Relaxed point defects in RbErZnTe3 (Cmcm)

Each is one defect in a periodic cell, named by the atoms that it adds and removes. Nearby atoms may have rearranged, and its site needn't be the most stable one. Unless it was free, the lattice is the bulk crystal's, which may come from another functional.

Te in place of one Rb atom (Er8Rb7Te25Zn8, charge -2, atomic moments summing to 0.6 μB), loosely relaxed in r2SCAN+rVV10:
48
Lattice="6.5192 -7.9925 0 10.8654 7.9925 0 -2.1731 -7.9925 11.5067" pbc="T T T"
Er 4.339 -0.014 0.039
Er 8.71 0.058 0.038
Te 8.653 -6.029 0.59
Te 15.247 1.921 0.617
Te 6.495 2.1 0.645
Te 10.951 2.097 0.61
Te 6.577 -9.104 2.862
Zn 4.407 -7.41 2.872
Zn 8.73 -7.361 2.853
Rb 2.484 -3.995 2.891
Rb 10.54 -3.941 2.854
Te 4.444 -1.021 2.89
Te 13.008 -1.037 2.868
Te 8.691 -0.913 2.881
Zn 6.519 0.714 2.882
Zn 10.825 0.711 2.86
Rb 8.704 4.036 2.859
Te 6.312 -3.656 3.008
Te 8.612 -6.014 5.113
Te 13.002 -5.857 5.1
Te 10.923 2.078 5.119
Te 4.346 -6.101 5.152
Er 6.507 -8.084 5.746
Er 8.667 0.059 5.747
Er 10.873 -7.961 5.75
Er 13.039 -0.054 5.756
Te 6.526 -2.058 6.228
Te 2.209 -2.075 6.422
Te 10.833 -2.04 6.409
Te 4.338 -10.117 6.463
Rb 4.376 -4.053 8.528
Rb 8.661 -4.048 8.513
Zn 6.542 -0.66 8.474
Zn 8.706 -8.619 8.625
Te 2.193 -7.01 8.638
Te 6.527 -6.999 8.625
Te 10.857 -6.964 8.626
Zn 10.876 -0.634 8.64
Te 8.721 1.027 8.649
Rb 6.535 -12.048 8.694
Zn 4.364 -8.678 8.696
Rb 13.06 -4.054 8.703
Te 6.508 -2.086 10.744
Te 10.885 -2.103 10.831
Te 4.379 -10.034 10.936
Te 8.684 -10.027 10.85
Er 10.897 -8.022 11.496
Er 8.69 -0.077 11.491

Te in place of one Er atom (Er7Rb8Te25Zn8, charge -3), loosely relaxed in r2SCAN+rVV10:
48
Lattice="6.5192 -7.9925 0 10.8654 7.9925 0 -2.1731 -7.9925 11.5067" pbc="T T T"
Er 4.063 0.154 0.001
Te 9.332 -4.825 0.188
Te 10.804 2.013 0.634
Te 7.775 -7.009 0.675
Te 6.501 2.005 0.708
Te 14.997 2.156 0.683
Rb 6.582 -4.094 2.604
Zn 4.377 -7.386 2.736
Te 12.993 -1.033 2.847
Zn 10.816 0.571 2.817
Rb 8.598 3.962 2.804
Rb 2.088 -3.945 2.864
Te 4.368 -1.1 2.864
Te 8.659 -1.082 2.862
Zn 6.51 0.563 2.882
Te 6.328 -9.227 3.004
Zn 8.558 -7.7 3.015
Rb 10.925 -3.942 3.182
Te 4.301 -5.988 5.044
Te 8.636 -6.043 5.043
Te 10.789 1.994 5.037
Te 13.035 -6.03 5.116
Er 6.426 -8.058 5.711
Er 4.337 -0.074 5.74
Er 12.975 -0.015 5.719
Er 8.672 -0.093 5.82
Te 4.24 -10.045 6.424
Te 2.149 -2.07 6.416
Te 6.482 -2.118 6.434
Te 10.862 -2.118 6.411
Rb 6.397 -12.032 8.38
Zn 4.248 -8.59 8.629
Zn 8.666 -8.566 8.591
Te 2.077 -6.992 8.561
Te 6.464 -6.956 8.6
Te 10.851 -6.976 8.577
Rb 13.154 -4.195 8.624
Te 8.708 0.897 8.609
Rb 4.248 -4.069 8.701
Zn 10.779 -0.783 8.746
Zn 6.561 -0.683 8.724
Rb 8.664 -4.005 8.8
Te 4.263 -9.931 10.844
Te 8.66 -9.931 10.813
Te 11.103 -2.327 10.766
Te 6.395 -2.107 10.867
Er 6.455 -7.989 11.487
Er 10.95 -7.967 11.483

Te in place of one Er atom (Er7Rb8Te25Zn8, charge -5), loosely relaxed in r2SCAN+rVV10:
48
Lattice="6.5192 -7.9925 0 10.8654 7.9925 0 -2.1731 -7.9925 11.5067" pbc="T T T"
Er 8.72 -0.073 0.113
Er 4.314 -0.007 0.085
Te 8.833 -5.874 0.62
Te 10.931 1.839 0.638
Te 15.186 2.102 0.595
Te 6.566 1.844 0.795
Rb 2.039 -3.848 2.499
Zn 4.444 -7.275 2.73
Rb 6.51 -3.95 2.68
Rb 11.028 -3.873 2.683
Zn 8.622 -7.296 2.754
Te 13.135 -0.942 2.94
Zn 10.924 0.577 2.886
Rb 8.841 4.074 2.879
Te 8.737 -1.093 3.01
Te 4.273 -1.042 2.989
Zn 6.512 0.448 2.976
Te 6.527 -8.867 3.052
Te 4.318 -5.782 5.011
Te 8.708 -5.791 4.983
Te 13.067 -5.841 5.02
Te 10.904 2.145 5.043
Er 2.207 -7.853 5.749
Er 6.519 -7.767 5.788
Er 10.87 -7.804 5.857
Er 8.702 0.148 5.923
Te 8.644 -9.837 6.391
Te 10.955 -1.905 6.384
Te 4.386 -9.888 6.461
Te 6.499 -1.719 6.647
Rb 4.263 -3.957 8.178
Rb 8.652 -3.973 8.17
Rb 13.15 -4.156 8.476
Rb 6.551 -11.985 8.578
Zn 8.645 -8.405 8.611
Te 10.681 -6.741 8.589
Zn 4.356 -8.53 8.71
Te 2.247 -6.88 8.677
Te 6.442 -6.833 8.744
Zn 10.885 -0.514 8.686
Te 8.861 1.133 8.675
Zn 6.754 -0.602 9.487
Te 0.405 -10.159 10.644
Te 8.594 -9.999 10.699
Te 4.386 -10.046 10.856
Te 8.178 -2.397 11.165
Er 11.107 -8.102 11.318
Te 5.436 -2.96 11.251

Te in place of one Er atom (Er7Rb8Te25Zn8, charge -2, atomic moments summing to 0.6 μB), loosely relaxed in r2SCAN+rVV10:
48
Lattice="6.5192 -7.9925 0 10.8654 7.9925 0 -2.1731 -7.9925 11.5067" pbc="T T T"
Er 4.189 0.154 0.012
Te 9.223 -4.969 0.155
Te 7.672 -7.161 0.616
Te 10.843 1.996 0.629
Te 6.526 2.037 0.684
Te 15.076 2.128 0.698
Rb 6.554 -4.054 2.706
Zn 4.36 -7.402 2.794
Zn 10.833 0.566 2.827
Rb 8.61 3.94 2.813
Rb 2.115 -3.967 2.887
Te 4.357 -1.083 2.85
Te 8.655 -1.065 2.859
Te 13.002 -1.047 2.854
Zn 6.504 0.589 2.874
Te 6.309 -9.261 3.024
Zn 8.532 -7.735 3.001
Rb 10.908 -3.937 3.115
Te 8.629 -6.052 4.998
Te 10.808 1.99 5.042
Te 4.303 -5.99 5.067
Te 13.021 -6.004 5.103
Er 6.428 -8.07 5.726
Er 4.342 -0.055 5.746
Er 12.985 -0.022 5.721
Er 8.661 -0.06 5.809
Te 4.234 -10.064 6.434
Te 2.163 -2.063 6.407
Te 6.489 -2.098 6.418
Te 10.852 -2.108 6.426
Rb 6.421 -12.038 8.328
Zn 4.279 -8.595 8.616
Zn 8.658 -8.599 8.605
Te 2.117 -6.983 8.572
Te 6.48 -6.962 8.607
Te 10.843 -6.988 8.592
Te 8.688 0.95 8.593
Rb 4.286 -4.056 8.671
Rb 13.092 -4.142 8.709
Zn 6.569 -0.678 8.711
Zn 10.796 -0.678 8.668
Rb 8.651 -4.016 8.755
Te 8.655 -9.981 10.833
Te 4.258 -9.938 10.849
Te 0.101 -10.1 10.852
Te 6.442 -2.098 10.865
Er 6.476 -7.996 11.488
Er 10.963 -8.008 11.48

Te in place of one Er atom (Er7Rb8Te25Zn8, charge -4, atomic moments summing to 0.6 μB), loosely relaxed in r2SCAN+rVV10:
48
Lattice="6.5192 -7.9925 0 10.8654 7.9925 0 -2.1731 -7.9925 11.5067" pbc="T T T"
Er 4.306 0.019 0.093
Er 8.678 -0.023 0.093
Te 8.807 -5.896 0.646
Te 15.199 2.059 0.592
Te 10.888 1.932 0.653
Te 6.538 1.935 0.767
Rb 2.099 -3.867 2.569
Zn 4.437 -7.329 2.732
Rb 6.522 -3.972 2.689
Zn 8.633 -7.325 2.783
Rb 10.956 -3.872 2.758
Rb 8.777 4.12 2.821
Te 13.068 -0.935 2.946
Zn 6.497 0.512 2.936
Zn 10.883 0.635 2.901
Te 6.536 -8.916 3.034
Te 4.305 -1.051 2.985
Te 8.711 -1.043 2.995
Te 13.056 -5.866 5.043
Te 4.335 -5.811 4.987
Te 8.729 -5.835 5.024
Te 10.886 2.175 5.06
Er 2.197 -7.838 5.764
Er 6.524 -7.808 5.771
Er 10.89 -7.873 5.854
Er 8.712 0.148 5.911
Te 8.652 -9.874 6.412
Te 10.944 -1.899 6.382
Te 4.37 -9.887 6.457
Te 6.558 -1.793 6.679
Rb 4.262 -4.038 8.132
Rb 8.775 -4.091 8.212
Rb 13.157 -4.119 8.448
Rb 6.534 -11.957 8.612
Zn 8.677 -8.445 8.632
Te 10.829 -6.881 8.639
Zn 4.351 -8.521 8.7
Te 2.223 -6.878 8.682
Te 6.475 -6.844 8.723
Zn 10.883 -0.524 8.689
Te 8.85 1.145 8.686
Zn 6.896 -0.672 9.326
Te 0.401 -10.16 10.657
Te 8.555 -9.966 10.768
Te 4.365 -10.015 10.862
Te 5.405 -2.809 11.115
Te 8.162 -2.279 11.056
Er 11.015 -8.026 11.42

Te in place of one Zn atom (Er8Rb8Te25Zn7, charge +2), relaxed in r2SCAN+rVV10:
48
Lattice="6.5192 -7.9925 0 10.8654 7.9925 0 -2.1731 -7.9925 11.5067" pbc="T T T"
Te 6.542 2.089 0.534
Te 8.659 -5.909 0.614
Te 10.871 2.038 0.621
Te 15.201 2.059 0.658
Te 4.025 -1.057 2.832
Te 6.498 -9.002 2.877
Zn 4.349 -7.346 2.872
Zn 8.502 -7.214 2.864
Rb 2.114 -4.03 2.887
Rb 10.904 -4.049 2.867
Rb 6.493 -3.881 2.873
Te 9.016 -1.097 2.914
Te 13.07 -1.033 2.867
Te 6.534 0.483 2.873
Zn 11.047 0.739 2.883
Rb 8.756 4.067 2.872
Te 4.343 -5.933 5.089
Te 8.666 -5.919 5.119
Te 10.88 2.048 5.139
Te 13.073 -5.898 5.205
Er 2.219 -8.001 5.748
Er 6.479 -7.986 5.751
Er 10.752 -8.034 5.821
Er 8.832 -0.073 5.848
Te 6.527 -1.999 6.309
Te 4.35 -10.064 6.45
Te 2.123 -2.053 6.395
Te 10.943 -2.097 6.435
Rb 4.373 -4.021 8.441
Zn 8.704 -8.62 8.613
Te 2.181 -6.968 8.626
Te 6.517 -6.976 8.648
Te 10.876 -6.962 8.611
Rb 8.67 -4.035 8.583
Zn 6.516 -0.649 8.586
Zn 10.867 -0.642 8.639
Te 8.684 1.019 8.621
Rb 6.5 -12.029 8.669
Zn 4.348 -8.64 8.66
Rb 13.06 -4.016 8.809
Te 8.76 -10.083 10.814
Te 6.503 -2.06 10.804
Te 4.343 -9.99 10.94
Te 10.795 -2.057 10.863
Er 6.647 -8.08 11.424
Er 2.045 -8.025 11.411
Er 10.896 -7.995 11.503
Er 15.159 -7.983 11.504

Rb in place of one Te atom (Er8Rb9Te23Zn8, charge +1), relaxed in r2SCAN+rVV10:
48
Lattice="6.5192 -7.9925 0 10.8654 7.9925 0 -2.1731 -7.9925 11.5067" pbc="T T T"
Er 4.395 -0.068 0.064
Er 8.688 0.025 0.07
Te 8.764 -6.046 0.623
Te 15.178 1.99 0.648
Te 6.513 2.03 0.71
Te 10.868 2.01 0.738
Rb 6.553 -3.943 2.256
Rb 10.853 -3.902 2.815
Rb 8.714 4.089 2.793
Te 6.535 -9.006 2.897
Zn 4.357 -7.362 2.883
Zn 8.709 -7.396 2.864
Rb 2.203 -3.936 2.862
Te 13.036 -1.014 2.922
Te 8.627 -0.993 3.036
Zn 10.869 0.622 2.961
Zn 6.519 0.706 2.968
Te 4.423 -1.005 3.062
Te 8.645 -5.872 5.031
Te 4.318 -5.981 5.125
Te 13.045 -5.758 5.114
Te 10.913 2.132 5.129
Rb 6.422 -3.18 5.72
Er 6.536 -8.02 5.782
Er 12.991 -0.037 5.806
Er 10.856 -7.692 5.878
Er 8.719 0.269 5.869
Te 4.359 -10.022 6.399
Te 2.367 -1.956 6.471
Te 10.674 -2 6.473
Zn 6.557 -0.633 8.021
Rb 6.583 -11.987 8.55
Zn 4.361 -8.579 8.601
Rb 13.035 -3.991 8.608
Zn 8.733 -8.544 8.699
Te 2.154 -7.033 8.682
Te 6.521 -6.938 8.657
Te 10.853 -6.877 8.716
Zn 10.8 -0.615 8.715
Te 8.745 1.14 8.726
Rb 4.2 -4.128 8.973
Rb 8.762 -4.078 8.953
Te 6.502 -1.948 10.572
Te 4.393 -10.022 10.802
Te 0.034 -10.054 10.929
Te 8.632 -10.009 10.903
Er 10.871 -8.039 11.505
Er 8.662 -0.043 11.478

Rb in place of one Te atom (Er8Rb9Te23Zn8, charge +3), loosely relaxed in r2SCAN+rVV10:
48
Lattice="6.5192 -7.9925 0 10.8654 7.9925 0 -2.1731 -7.9925 11.5067" pbc="T T T"
Er 4.424 -0.038 0.012
Er 8.656 0.024 0.031
Er 0.137 -0.122 0.055
Er 12.913 -0.097 0.073
Te 15.213 1.879 0.471
Te 8.767 -6.017 0.569
Te 6.524 2.048 0.732
Te 10.856 2.014 0.693
Rb 6.492 -3.943 2.231
Rb 2.265 -3.938 2.672
Zn 4.378 -7.415 2.778
Zn 8.647 -7.347 2.807
Rb 10.875 -3.931 2.847
Te 6.551 -9.047 2.9
Te 13.049 -1.039 2.908
Zn 10.909 0.623 2.903
Zn 6.535 0.659 2.944
Rb 8.701 4.04 2.895
Te 4.361 -0.964 3.018
Te 8.673 -1.004 2.998
Te 8.469 -5.725 4.942
Te 4.34 -5.952 4.983
Te 11.071 2.215 5.039
Te 13.05 -6.02 5.234
Er 10.532 -7.554 5.677
Er 9.017 0.346 5.694
Er 2.215 -8.019 5.772
Er 6.473 -8.005 5.765
Rb 6.224 -2.915 5.873
Te 4.371 -10.045 6.384
Te 2.343 -1.956 6.415
Te 10.732 -2.024 6.398
Rb 6.562 -12.002 8.554
Zn 4.355 -8.581 8.585
Te 2.149 -7.024 8.634
Te 10.801 -6.972 8.613
Te 6.522 -6.934 8.625
Rb 13.069 -4.031 8.556
Te 8.8 1.009 8.625
Zn 8.641 -8.653 8.693
Zn 10.907 -0.736 8.676
Rb 4.171 -4.168 9.041
Rb 8.803 -4.093 8.955
Zn 13.052 -7.956 9.386
Te 4.383 -10.025 10.774
Te 6.508 -2.089 10.803
Te 0.115 -10.108 10.902
Te 8.581 -10.056 10.91

Rb in place of one Te atom (Er8Rb9Te23Zn8, charge -1), relaxed in r2SCAN+rVV10:
48
Lattice="6.5192 -7.9925 0 10.8654 7.9925 0 -2.1731 -7.9925 11.5067" pbc="T T T"
Er 17.333 0.009 0.036
Er 8.725 0.115 0.035
Er 13.068 0.233 0.208
Te 8.642 -5.973 0.631
Te 4.431 -5.837 0.649
Te 10.871 2.183 0.55
Te 6.484 2.125 0.71
Rb 13.025 -2.474 2.598
Te 6.468 -9.038 2.859
Zn 8.603 -7.451 2.866
Rb 2.219 -3.925 2.898
Rb 6.507 -3.878 2.901
Te 4.331 -0.974 2.864
Te 8.745 -0.901 2.873
Zn 14.75 0.422 2.852
Zn 11.406 0.459 2.853
Zn 6.524 0.597 2.894
Rb 10.396 -4.198 2.985
Rb 9.085 3.726 2.967
Te 8.6 -6.03 5.142
Te 4.416 -5.888 5.1
Te 13.004 -5.875 5.073
Te 10.921 2.114 5.212
Er 13.091 0.113 5.446
Er 6.444 -8.036 5.713
Er 8.742 0.082 5.718
Er 10.864 -7.978 5.784
Te 4.269 -10.058 6.325
Te 10.934 -2.001 6.27
Te 6.556 -1.979 6.414
Te 2.184 -2.024 6.474
Te 2.176 -6.987 8.528
Zn 10.897 -0.634 8.548
Rb 6.525 -12.002 8.646
Zn 4.313 -8.613 8.567
Te 6.517 -7.008 8.617
Rb 4.351 -4.042 8.62
Rb 8.678 -3.992 8.626
Te 8.696 0.993 8.633
Zn 8.732 -8.605 8.708
Te 10.865 -6.946 8.689
Rb 13.043 -4.032 8.663
Zn 6.489 -0.594 8.663
Te -0.01 -9.994 10.808
Te 4.373 -9.952 10.843
Te 6.423 -1.98 10.925
Te 8.744 -9.955 10.991
Er 2.162 -7.952 11.445

Rb in place of one Te atom (Er8Rb9Te23Zn8, charge -3), relaxed in r2SCAN+rVV10:
48
Lattice="6.5192 -7.9925 0 10.8654 7.9925 0 -2.1731 -7.9925 11.5067" pbc="T T T"
Er 6.405 -7.896 0.098
Er 8.758 0.118 0.073
Er 13.035 0.347 0.282
Te 4.448 -5.727 0.604
Te 10.759 2.272 0.607
Te 8.688 -5.939 0.714
Te 6.468 2.09 0.702
Rb 12.995 -2.592 2.121
Zn 11.628 0.549 2.813
Zn 14.483 0.555 2.778
Te 6.603 -9.085 2.86
Zn 8.655 -7.451 2.917
Rb 2.246 -3.976 2.891
Rb 6.499 -3.916 2.943
Te 4.341 -0.995 2.873
Te 8.66 -0.971 2.856
Zn 6.516 0.568 2.886
Rb 10.413 -4.118 3.226
Rb 9.063 3.868 3.209
Te 4.416 -5.945 5.064
Te 13.024 -5.927 5.082
Te 8.593 -6.069 5.207
Te 10.964 2.059 5.222
Er 13.093 -0.027 5.252
Er 6.397 -8.089 5.672
Er 8.819 0.054 5.692
Er 10.879 -8.002 5.793
Te 10.951 -2.052 6.28
Te 4.275 -10.102 6.402
Te 2.191 -2.061 6.417
Te 6.589 -1.989 6.42
Te 2.179 -7.038 8.524
Zn 10.885 -0.664 8.547
Zn 4.327 -8.644 8.615
Zn 8.711 -8.572 8.611
Te 6.494 -7 8.601
Rb 4.347 -4.05 8.581
Zn 6.506 -0.561 8.647
Te 8.716 0.999 8.633
Rb 6.545 -12.025 8.659
Te 10.863 -6.938 8.673
Rb 8.663 -3.985 8.712
Rb 13.03 -4.011 8.713
Te -0.059 -9.95 10.848
Te 4.38 -9.974 10.895
Te 8.739 -9.904 10.871
Te 6.41 -1.907 10.899
Er 2.158 -7.958 11.435

Rb in place of one Te atom (Er8Rb9Te23Zn8, charge +2, atomic moments summing to 0.5 μB), relaxed in r2SCAN+rVV10:
48
Lattice="6.5192 -7.9925 0 10.8654 7.9925 0 -2.1731 -7.9925 11.5067" pbc="T T T"
Er 4.4 -0.061 0.039
Er 13.012 -0.039 0.024
Er 10.875 7.946 0.006
Er 8.682 0.023 0.056
Te 8.762 -6.031 0.599
Te 15.19 1.97 0.613
Te 6.518 2.03 0.717
Te 10.868 2.018 0.717
Rb 6.546 -3.934 2.283
Zn 8.674 -7.379 2.836
Rb 2.226 -3.926 2.798
Rb 10.855 -3.908 2.818
Rb 8.716 4.059 2.841
Te 6.527 -9.022 2.889
Zn 4.358 -7.366 2.86
Te 13.049 -1.033 2.905
Zn 10.894 0.613 2.931
Te 4.399 -0.979 3.049
Te 8.646 -0.992 3.029
Zn 6.529 0.694 2.961
Te 8.549 -5.804 4.991
Te 4.322 -5.979 5.102
Te 10.989 2.154 5.09
Te 13.048 -5.843 5.162
Er 6.504 -8.028 5.774
Er 10.696 -7.604 5.782
Rb 6.329 -3.065 5.819
Er 13.029 -0.057 5.791
Er 8.851 0.317 5.798
Te 4.365 -10.051 6.396
Te 2.373 -1.954 6.449
Te 10.676 -2.013 6.449
Zn 6.564 -0.464 8.427
Rb 6.597 -11.986 8.562
Zn 4.366 -8.594 8.598
Te 6.527 -6.944 8.643
Rb 13.041 -3.995 8.622
Zn 8.704 -8.589 8.696
Te 2.151 -7.046 8.659
Te 10.864 -6.914 8.674
Zn 10.838 -0.67 8.703
Te 8.755 1.099 8.687
Rb 8.789 -4.101 8.947
Rb 4.173 -4.167 9.002
Te 6.503 -1.989 10.608
Te 4.394 -10.025 10.805
Te 0.042 -10.066 10.928
Te 8.629 -10.017 10.907

Rb in place of one Te atom (Er8Rb9Te23Zn8, charge -2, atomic moments summing to 0.6 μB), relaxed in r2SCAN+rVV10:
48
Lattice="6.5192 -7.9925 0 10.8654 7.9925 0 -2.1731 -7.9925 11.5067" pbc="T T T"
Er 6.471 -7.874 0.048
Er 8.726 0.14 0.043
Er 13.045 0.356 0.186
Te 4.45 -5.748 0.609
Te 10.777 2.262 0.602
Te 8.704 -5.906 0.708
Te 6.47 2.095 0.708
Rb 13.021 -2.588 2.072
Te 6.51 -9.019 2.835
Zn 11.513 0.413 2.806
Zn 14.616 0.376 2.773
Zn 8.637 -7.439 2.898
Rb 2.22 -3.952 2.904
Te 4.334 -0.991 2.869
Te 8.738 -0.926 2.856
Zn 6.532 0.575 2.898
Rb 6.49 -3.904 2.954
Rb 9.063 3.865 3.235
Rb 10.443 -4.093 3.253
Te 4.36 -5.996 5.051
Te 13.028 -5.921 5.09
Te 8.575 -6.061 5.191
Te 10.989 1.997 5.196
Er 13.087 -0.124 5.322
Er 6.406 -8.079 5.699
Er 8.784 0.042 5.71
Er 10.869 -7.992 5.767
Te 4.318 -10.132 6.436
Te 10.893 -2.07 6.36
Te 2.186 -2.045 6.437
Te 6.559 -1.989 6.418
Te 2.191 -7.036 8.526
Zn 4.339 -8.643 8.625
Zn 8.713 -8.545 8.614
Te 6.498 -6.979 8.598
Te 10.857 -6.898 8.642
Rb 4.344 -4.047 8.59
Zn 10.877 -0.638 8.58
Zn 6.498 -0.526 8.616
Te 8.711 1.035 8.617
Rb 6.556 -12.026 8.683
Rb 8.654 -3.977 8.708
Rb 13.037 -4 8.734
Te -0.046 -9.953 10.864
Te 4.382 -9.959 10.906
Te 8.732 -9.882 10.88
Te 6.436 -1.88 10.865
Er 2.156 -7.948 11.435

Rb in place of one Er atom (Er7Rb9Te24Zn8, charge -2), relaxed in r2SCAN+rVV10:
48
Lattice="6.5192 -7.9925 0 10.8654 7.9925 0 -2.1731 -7.9925 11.5067" pbc="T T T"
Er 4.312 -0.013 0.007
Rb 10.864 7.989 0.001
Te 6.544 2.027 0.65
Te 10.834 2.035 0.648
Te 8.953 -5.794 0.785
Te 14.954 2.218 0.77
Rb 6.507 -4.02 2.826
Te 8.692 -1.075 2.821
Zn 6.508 0.59 2.835
Zn 10.876 0.594 2.835
Rb 8.712 4.075 2.789
Zn 4.357 -7.295 2.861
Zn 8.668 -7.325 2.885
Te 4.334 -1.034 2.892
Te 13.058 -1.014 2.879
Rb 2.069 -3.868 2.96
Rb 10.944 -3.917 3.002
Te 6.493 -8.964 3.092
Te 13.058 -5.985 5.047
Te 10.843 2.015 5.044
Te 4.3 -5.909 5.137
Te 8.711 -5.917 5.152
Er 8.699 -0.073 5.677
Er 10.863 -7.99 5.752
Er 6.509 -7.916 5.827
Er 13.035 0.001 5.752
Te 6.496 -2.071 6.35
Te 10.907 -2.083 6.364
Te 4.365 -10.003 6.46
Te 8.669 -9.997 6.457
Te 8.713 0.972 8.417
Rb 4.258 -4.074 8.497
Rb 13.138 -4.123 8.542
Te 2.15 -6.978 8.626
Te 10.873 -6.955 8.613
Zn 6.536 -0.667 8.62
Zn 10.85 -0.697 8.641
Rb 6.497 -12.066 8.717
Zn 4.332 -8.583 8.669
Zn 8.699 -8.579 8.669
Te 6.516 -6.913 8.683
Rb 8.701 -3.97 8.675
Te 0.258 -10.212 10.731
Te 6.251 -2.198 10.72
Te 4.372 -10.023 10.857
Te 8.659 -10.018 10.852
Er 6.517 -7.99 11.505
Er 10.893 -7.979 11.497

Er in place of one Te atom (Er9Rb8Te23Zn8, charge +1), relaxed in r2SCAN+rVV10:
48
Lattice="6.5192 -7.9925 0 10.8654 7.9925 0 -2.1731 -7.9925 11.5067" pbc="T T T"
Er 4.352 -0.075 0.047
Er 8.795 0.172 0.031
Er 17.331 -0.085 0.086
Te 10.752 2.596 0.088
Te 8.652 -6.055 0.64
Te 6.504 2.061 0.658
Te 4.342 -6.029 0.882
Zn 11.432 1.34 2.108
Rb 10.714 -4.372 2.821
Te 8.579 -1.078 2.843
Rb 8.684 4.112 2.796
Te 6.54 -9.11 2.892
Zn 8.626 -7.476 2.88
Rb 6.534 -4.03 2.887
Te 4.397 -1.019 2.902
Zn 6.497 0.681 2.881
Rb 2.303 -3.829 2.971
Zn 14.18 0.352 2.98
Er 11.46 -0.991 3.351
Te 11.032 1.752 4.774
Te 4.463 -6.014 5.046
Te 8.695 -6.044 5.111
Te 13.081 -5.92 5.098
Er 6.566 -8.113 5.714
Er 4.368 -0.038 5.773
Er 8.659 0.027 5.753
Er 2.507 -7.896 5.995
Te 11.074 -2.031 6.19
Te 6.578 -2.042 6.368
Te 4.401 -10.144 6.472
Te 2.261 -2.093 6.591
Rb 8.776 -3.986 8.332
Te 6.601 -7.045 8.607
Te 10.928 -6.938 8.595
Zn 6.556 -0.618 8.603
Zn 10.977 -0.585 8.554
Te 8.775 0.985 8.598
Zn 4.443 -8.668 8.675
Te 2.263 -6.938 8.731
Rb 4.471 -4.079 8.656
Rb 6.61 -12.008 8.848
Zn 8.799 -8.626 8.794
Rb 13.151 -4.089 8.838
Te 10.873 -2.046 10.72
Te 6.432 -1.976 10.841
Te 4.457 -9.976 10.931
Te 8.806 -9.956 11.203
Er 10.882 -7.783 11.47

Er in place of one Te atom (Er9Rb8Te23Zn8, charge +3), relaxed in r2SCAN+rVV10:
48
Lattice="6.5192 -7.9925 0 10.8654 7.9925 0 -2.1731 -7.9925 11.5067" pbc="T T T"
Er 0.169 -0.058 0.071
Te 6.426 2.037 0.597
Te 8.791 -6.001 0.654
Te 4.514 -5.923 0.724
Te 10.369 2.294 1.083
Er 11.344 0.002 2.601
Rb 14.627 -3.103 2.681
Zn 6.343 0.563 2.744
Zn 14.424 0.543 2.81
Te 6.614 -9.068 2.868
Zn 8.719 -7.426 2.88
Rb 10.813 -4.127 2.916
Rb 2.203 -3.954 2.902
Te 4.364 -1.133 2.857
Te 8.609 -1.13 2.875
Rb 6.571 -4.091 2.98
Zn 8.967 1.673 3.303
Te 6.86 2.049 4.895
Te 4.433 -6.091 5.018
Te 11.074 1.813 5.02
Te 8.834 -6.051 5.131
Er 6.64 -8.102 5.683
Er 4.425 -0.143 5.704
Er 2.475 -8.105 5.879
Er 8.863 -0.22 5.881
Te 11.127 -2.182 6.204
Te 4.534 -10.196 6.407
Te 6.629 -2.125 6.379
Te 2.323 -2.101 6.596
Te 11.06 -6.938 8.531
Rb 8.827 -4.11 8.469
Zn 11.042 -0.764 8.529
Zn 6.71 -0.647 8.538
Zn 4.491 -8.75 8.632
Te 2.31 -7.07 8.617
Te 6.656 -7.063 8.622
Rb 4.481 -4.125 8.645
Te 8.898 0.939 8.601
Zn 8.886 -8.582 8.746
Rb 13.238 -4.108 8.679
Rb 6.714 -12.063 8.811
Te 10.929 -2.157 10.749
Te 6.716 -2.105 10.738
Te 4.44 -10.107 10.895
Te 8.981 -9.693 11.311
Er 11.399 -7.937 11.264
Er 6.393 -7.948 11.445
Er 2.174 -8.123 11.475

Er in place of one Te atom (Er9Rb8Te23Zn8, charge +5), relaxed in r2SCAN+rVV10:
48
Lattice="6.5192 -7.9925 0 10.8654 7.9925 0 -2.1731 -7.9925 11.5067" pbc="T T T"
Er 4.383 -0.159 0.039
Te 8.821 -6.025 0.614
Te 4.468 -5.987 0.674
Te 6.762 1.999 0.833
Te 10.875 1.883 0.853
Er 11.178 -0.263 2.833
Te 6.709 -9.072 2.878
Zn 8.79 -7.346 2.872
Zn 4.941 -7.162 2.892
Rb 10.838 -4.212 2.892
Rb 2.208 -4.089 2.86
Rb 6.593 -4.071 2.869
Rb 14.871 -3.229 2.866
Te 4.265 -1.232 2.869
Te 8.501 -1.239 2.868
Zn 6.183 0.461 2.892
Zn 8.678 1.504 2.917
Te 10.798 1.898 4.806
Te 6.711 1.972 4.972
Te 8.814 -6.026 5.131
Te 4.466 -5.95 5.093
Er 4.373 -0.178 5.713
Er 6.661 -8.065 5.78
Er 8.696 -0.194 5.855
Er 2.399 -7.839 6.043
Te 11.163 -1.992 5.997
Te 4.4 -10.01 6.369
Te 6.578 -2.178 6.418
Te 2.256 -2.151 6.576
Te 10.985 -6.97 8.495
Rb 13.178 -4.086 8.518
Zn 11.01 -0.673 8.5
Rb 8.779 -4.075 8.566
Zn 6.645 -0.7 8.592
Te 8.825 0.939 8.584
Rb 6.588 -12.053 8.703
Zn 4.468 -8.679 8.656
Zn 8.833 -8.684 8.749
Te 6.66 -7.05 8.666
Te 2.288 -6.956 8.757
Rb 4.472 -4.091 8.75
Te 10.966 -2.135 10.673
Te 4.408 -10.137 10.842
Te 6.591 -2.035 10.872
Er 11.093 -7.856 11.194
Te 8.982 -9.991 11.286
Er 6.535 -8.143 11.397
Er -2.023 -8.081 11.472
